Computed properties of Cu6Zn (R-3)

The starting structure is a guess, made by putting other elements into another crystal's structure, and relaxing or resizing it with learned potentials.

r2SCAN: meta-GGA DFT (our DFT code), gave the structure
PBEsol: plane-wave DFT (our DFT code), relaxed for itself
SevenNet-0: machine-learned potential, relaxed for itself
r2SCAN+D3(BJ): meta-GGA DFT (our DFT code), relaxed for itself

Computing times, on virtual CPUs of a shared AMD EPYC server
Method | k-points | One run
r2SCAN (our DFT code) | 9×9×9 | 70 s on 1 CPU
r2SCAN (GPAW) | 9×9×9 | not given
PBEsol (our DFT code) | 9×9×9 | 50 s on 1 CPU
r2SCAN+D3(BJ) (our DFT code) | 9×9×9 | 44 s on 1 CPU
HSE06 (our DFT code) | 9×9×9 | 52 s on 8 CPUs
SevenNet-0 | n/a | under 1 s on 1 CPU
One run is the wall time to compute the 7-atom cell from scratch, at fixed geometry with those k-points, plus any analysis of its bands, orbitals and charges, which differs between methods.

The density of states is a broadened average over interpolated bands, and can be 20% or more from the value at the Fermi level itself.

data_Cu6Zn
_symmetry_space_group_name_H-M 'R-3'
_symmetry_Int_Tables_number 148
_cell_length_a 6.742
_cell_length_b 6.742
_cell_length_c 6.243
_cell_angle_alpha 90
_cell_angle_beta 90
_cell_angle_gamma 120
loop_
_atom_site_label
_atom_site_fract_x
_atom_site_fract_y
_atom_site_fract_z
Cu1 0.1424 0.4291 0.0017
Zn1 0 0 0

Property | r2SCAN | PBEsol | SevenNet-0 | r2SCAN+D3(BJ)
Formation energy (eV/atom) | −0.042 | −0.042 | −0.030 | −0.043
Volume per atom (Å³) | 11.70 | 11.57 | 12.08 | 11.43
Bulk modulus (GPa) | n/a | 160 | 134 | n/a
Density of states at E_F (states/eV per atom) | 0.26 | 0.28 | n/a | 0.26
Shear modulus (GPa) | n/a | 57 | 32 | n/a
Debye temperature from elasticity (K) | n/a | 369 | 281 | n/a
Highest phonon at Γ (cm⁻¹) | n/a | 233 | 204 | n/a

It has no band gap in r2SCAN. It has none in HSE06 either.

At 0 K, PBEsol finds no imaginary vibration at the zone centre.